Relaxed surfaces of RaRhAl4 (Pmma)

Miller indices refer to the conventional cell with roughly a = 8.0 Å, b = 4.2 Å, c = 8.2 Å. A slab's termination, or an adsorbate's site, needn't be the most stable one. Unless it was free, the lattice is the bulk crystal's, which may come from another functional.

A (001) slab with Ra2 beyond the crystal's formula (Al16Ra6Rh4), relaxed in r2SCAN:
26
Lattice="4.1585 0 0 0 7.9949 0 0 0 33.6194" pbc="T T F"
Ra 0 1.999 8.162
Ra 0 5.996 9.519
Al 2.079 0.564 10.828
Al 2.079 3.434 10.828
Rh 0 1.999 11.485
Al 2.079 5.996 12.301
Al 0 0.006 12.756
Al 0 3.992 12.756
Al 2.079 1.999 13.205
Rh 0 5.996 14.01
Al 2.079 4.57 14.633
Al 2.079 7.422 14.633
Ra 0 1.999 16.078
Ra 0 5.996 17.541
Al 2.079 0.573 18.987
Al 2.079 3.425 18.987
Rh 0 1.999 19.609
Al 2.079 5.996 20.414
Al 0 4.003 20.863
Al 0 7.989 20.863
Al 2.079 1.999 21.319
Rh 0 5.996 22.134
Al 2.079 4.561 22.791
Al 2.079 7.431 22.791
Ra 0 1.999 24.1
Ra 0 5.996 25.458
